Relaxed structures from a DFT study of Al at the Σ7 (321)[-111] symmetric tilt grain boundary in fcc Cu

They can include metastable forms and reference structures, such as a clean host or a free molecule. Learned potentials proposed many of the starting structures, and made any amorphous part.

A bicrystal and its third vector (AlCu199), relaxed in r2SCAN:
200
Lattice="8.2576 -3.8621 0.0079 8.2576 7.7243 0.0057 0.0212 -0.0045 24.4714" pbc="T T T"
Cu 5.232 -0.896 0.66
Cu 11.425 -0.896 0.673
Cu 9.362 2.966 0.665
Cu 15.555 2.966 0.673
Cu 3.299 0.562 1.048
Cu 9.491 0.561 1.061
Cu 7.427 4.424 1.054
Cu 13.622 4.423 1.061
Cu 9.491 -2.151 1.682
Cu 7.426 1.713 1.673
Cu 13.62 1.712 1.682
Cu 11.556 5.574 1.673
Cu 5.364 3.098 1.847
Cu 9.495 6.959 1.846
Cu 7.43 -0.765 1.856
Cu 11.559 3.097 1.855
Cu 7.43 -3.175 2.513
Cu 5.365 0.687 2.505
Cu 11.557 0.687 2.518
Cu 9.494 4.55 2.51
Cu 5.385 -1.776 3.02
Cu 3.32 2.085 3.014
Cu 9.513 2.084 3.025
Cu 7.45 5.948 3.018
Cu 3.286 -0.409 3.424
Cu 9.478 -0.41 3.437
Cu 7.413 3.453 3.429
Cu 13.607 3.453 3.436
Cu 1.234 0.923 3.956
Cu 7.427 0.923 3.966
Cu 5.362 4.785 3.961
Cu 11.556 4.786 3.968
Cu 7.436 -1.53 4.403
Cu 5.371 2.332 4.395
Cu 11.565 2.333 4.402
Cu 9.501 6.195 4.394
Cu 5.356 -0.141 4.901
Cu 11.548 -0.141 4.914
Cu 9.484 3.721 4.903
Cu 15.677 3.721 4.914
Cu 3.298 1.23 5.384
Cu 9.492 1.231 5.393
Cu 7.427 5.093 5.385
Cu 13.62 5.093 5.392
Cu 3.295 -1.254 5.827
Cu 9.487 -1.254 5.841
Cu 7.423 2.606 5.832
Cu 13.616 2.608 5.84
Cu 1.234 0.11 6.327
Cu 7.428 0.112 6.338
Cu 5.362 3.972 6.332
Cu 11.556 3.974 6.339
Cu 7.419 -2.359 6.822
Cu 5.354 1.505 6.818
Cu 11.549 1.505 6.829
Cu 9.484 5.366 6.819
Cu 5.361 -0.963 7.289
Cu 3.296 2.901 7.282
Cu 9.49 2.901 7.29
Cu 7.424 6.76 7.285
Cu 3.297 0.39 7.774
Cu 9.493 0.396 7.782
Cu 7.425 4.255 7.774
Cu 13.619 4.256 7.781
Cu 9.484 -2.098 8.215
Cu 7.419 1.767 8.208
Cu 13.611 1.765 8.216
Cu 11.544 5.628 8.21
Cu 7.429 -0.724 8.738
Cu 5.364 3.139 8.738
Cu 11.555 3.138 8.739
Cu 9.49 6.996 8.736
Cu 7.398 -3.165 9.275
Cu 5.332 0.704 9.273
Cu 11.531 0.706 9.289
Cu 9.458 4.563 9.272
Cu 5.363 -1.768 9.627
Cu 3.309 2.097 9.62
Cu 9.502 2.098 9.632
Cu 7.435 5.956 9.628
Cu 3.28 -0.501 10.158
Cu 9.483 -0.5 10.157
Cu 7.417 3.366 10.154
Cu 13.602 3.357 10.156
Cu 1.215 0.917 10.542
Cu 7.409 0.929 10.554
Cu 5.348 4.783 10.55
Cu 11.52 4.776 10.552
Cu 5.474 2.393 11.444
Cu 9.593 6.246 11.442
Al 7.52 -1.468 11.524
Cu 11.666 2.394 11.456
Cu 5.294 -0.187 11.714
Cu 11.515 -0.18 11.719
Cu 9.434 3.668 11.711
Cu 15.623 3.662 11.726
Cu 3.32 1.242 11.812
Cu 9.518 1.229 11.826
Cu 7.449 5.087 11.821
Cu 13.607 5.079 11.823
Cu 0.992 0.897 12.902
Cu 7.182 0.884 12.914
Cu 5.125 4.745 12.904
Cu 11.301 4.74 12.911
Cu 2.938 -0.569 13.272
Cu 9.157 -0.546 13.332
Cu 7.071 3.29 13.29
Cu 13.253 3.288 13.306
Cu 4.999 -1.724 13.914
Cu 2.95 2.14 13.911
Cu 9.137 2.138 13.923
Cu 7.067 6.001 13.912
Cu 7.059 -3.11 14.099
Cu 4.996 0.753 14.096
Cu 11.203 0.759 14.107
Cu 9.123 4.614 14.095
Cu 9.132 7.026 14.747
Cu 7.069 -0.7 14.764
Cu 5.008 3.165 14.754
Cu 11.195 3.167 14.766
Cu 9.115 -2.096 15.273
Cu 7.049 1.766 15.259
Cu 13.243 1.767 15.271
Cu 11.174 5.63 15.254
Cu 2.951 0.396 15.662
Cu 9.147 0.405 15.691
Cu 7.082 4.261 15.671
Cu 13.275 4.263 15.68
Cu 5.005 -0.935 16.195
Cu 11.198 -0.932 16.211
Cu 9.134 2.931 16.205
Cu 15.328 2.929 16.208
Cu 7.059 -2.344 16.641
Cu 4.994 1.519 16.631
Cu 11.19 1.522 16.649
Cu 9.125 5.382 16.636
Cu 0.882 0.13 17.142
Cu 5.011 3.993 17.15
Cu 7.075 0.131 17.158
Cu 11.205 3.996 17.156
Cu 2.941 -1.241 17.62
Cu 9.132 -1.241 17.639
Cu 7.068 2.62 17.628
Cu 13.263 2.623 17.637
Cu 2.942 1.244 18.067
Cu 9.136 1.246 18.087
Cu 7.073 5.107 18.074
Cu 13.265 5.107 18.084
Cu 5.003 -0.122 18.569
Cu 11.196 -0.121 18.585
Cu 9.133 3.741 18.576
Cu 15.326 3.741 18.583
Cu 7.075 -1.515 19.073
Cu 5.01 2.346 19.064
Cu 11.205 2.348 19.073
Cu 9.141 6.21 19.062
Cu 9.135 -2.91 19.536
Cu 7.07 0.952 19.53
Cu 13.264 0.953 19.536
Cu 11.2 4.816 19.529
Cu 2.94 -0.403 20.012
Cu 9.133 -0.403 20.028
Cu 7.069 3.459 20.018
Cu 13.263 3.46 20.027
Cu 2.948 2.085 20.445
Cu 5.013 -1.777 20.455
Cu 9.141 2.085 20.461
Cu 7.079 5.948 20.451
Cu 7.069 -3.148 20.981
Cu 5.003 0.715 20.973
Cu 11.197 0.715 20.987
Cu 9.133 4.577 20.979
Cu 7.094 -0.712 21.527
Cu 5.029 3.151 21.517
Cu 11.223 3.151 21.526
Cu 9.159 7.013 21.517
Cu 9.124 -2.105 21.877
Cu 7.059 1.758 21.87
Cu 13.253 1.759 21.877
Cu 11.188 5.62 21.87
Cu 2.949 0.489 22.392
Cu 9.143 0.488 22.408
Cu 7.078 4.351 22.397
Cu 13.272 4.35 22.406
Cu 5.018 -0.93 22.783
Cu 11.211 -0.93 22.797
Cu 9.147 2.932 22.788
Cu 15.341 2.932 22.796
Cu 6.967 -2.397 23.663
Cu 4.902 1.467 23.656
Cu 11.097 1.467 23.67
Cu 9.033 5.328 23.662
Cu 0.931 0.181 23.94
Cu 5.058 4.044 23.945
Cu 7.123 0.182 23.955
Cu 11.254 4.044 23.954
Cu 2.917 -1.24 24.059
Cu 9.108 -1.242 24.073
Cu 7.044 2.622 24.064
Cu 13.24 2.622 24.072
